Relaxed surfaces of La3AlN (Pm-3m)

Miller indices refer to the conventional cell with roughly a = 5.0 Å. A slab's termination, or an adsorbate's site, needn't be the most stable one. Unless it was free, the lattice is the bulk crystal's, which may come from another functional.

A (100) slab with AlLa beyond the crystal's formula (Al3La7N2), relaxed in PBEsol:
12
Lattice="5.0253 0 0 0 5.0253 0 0 0 25.6906" pbc="T T F"
La 2.513 2.513 7.932
Al 0 0 8.318
N 2.513 2.513 10.219
La 2.513 0 10.397
La 0 2.513 10.397
Al 0 0 12.845
La 2.513 2.513 12.845
La 2.513 0 15.294
La 0 2.513 15.294
N 2.513 2.513 15.472
Al 0 0 17.373
La 2.513 2.513 17.759

A (100) slab with La2N beyond the crystal's formula (Al2La8N3), relaxed in PBEsol:
13
Lattice="5.0253 0 0 0 5.0253 0 0 0 25.6906" pbc="T T F"
La 2.513 0 7.817
La 0 2.513 7.817
N 2.513 2.513 7.875
Al 0 0 10.23
La 2.513 2.513 10.358
La 2.513 0 12.845
La 0 2.513 12.845
N 2.513 2.513 12.845
La 2.513 2.513 15.332
Al 0 0 15.461
N 2.513 2.513 17.816
La 2.513 0 17.873
La 0 2.513 17.873

A (100) slab with La4 beyond the crystal's formula (Al4La16N4), relaxed in PBEsol:
24
Lattice="5.0253 0 0 0 10.0506 0 0 0 25.6906" pbc="T T F"
La 2.513 5.218 7.757
La 2.513 9.858 7.757
N 2.513 7.538 7.893
La 0 7.538 8.072
La 0 2.513 8.202
La 2.513 2.513 10.313
Al 0 5.053 10.265
Al 0 10.023 10.265
La 2.513 7.538 10.469
N 2.513 2.513 12.731
La 2.513 0 12.845
La 0 2.513 12.775
La 2.513 5.025 12.845
La 0 7.538 12.915
N 2.513 7.538 12.959
La 2.513 2.513 15.221
Al 0 0.027 15.425
Al 0 4.998 15.425
La 2.513 7.538 15.377
La 0 7.538 17.488
La 0 2.513 17.619
N 2.513 2.513 17.798
La 2.513 0.193 17.934
La 2.513 4.832 17.934
